Relaxed surfaces of HgBa2Se2 (P4/nmm)

Miller indices refer to the conventional cell with roughly a = 4.6 Å, c = 15.7 Å. A slab's termination, or an adsorbate's site, needn't be the most stable one. Unless it was free, the lattice is the bulk crystal's, which may come from another functional.

A (001) slab (4 Ba, 2 Hg and 4 Se atoms), relaxed in r2SCAN+rVV10 with the first 2 atoms held:
10
Lattice="4.6386 0 0 0 4.6386 0 0 0 28.593" pbc="T T F"
Ba 1.16 1.16 14.1
Se 3.479 3.479 14.076
Hg 3.479 1.16 7.925
Hg 1.16 3.479 7.925
Se 1.16 1.16 10.841
Ba 3.479 3.479 10.805
Se 1.16 1.16 17.421
Ba 3.479 3.479 17.409
Ba 1.16 1.16 20.665
Se 3.479 3.479 20.684

A (001) slab (8 Ba, 4 Hg and 8 Se atoms), relaxed in r2SCAN+rVV10:
20
Lattice="4.6386 0 0 0 9.2771 0 0 0 31.5004" pbc="T T F"
Hg 3.479 3.357 7.906
Hg 1.16 5.507 7.936
Ba 3.479 1.138 10.812
Se 1.16 3.471 10.83
Ba 3.479 5.814 10.827
Se 1.16 8.118 10.831
Se 3.479 1.161 14.078
Ba 1.16 3.477 14.097
Se 3.479 5.796 14.082
Ba 1.16 8.119 14.095
Ba 3.479 1.162 17.403
Se 1.16 3.477 17.422
Ba 3.479 5.797 17.406
Se 1.16 8.119 17.419
Se 3.479 1.168 20.671
Ba 1.16 3.501 20.688
Se 3.479 5.798 20.67
Ba 1.16 8.102 20.673
Hg 1.16 1.282 23.594
Hg 3.479 8.409 23.564
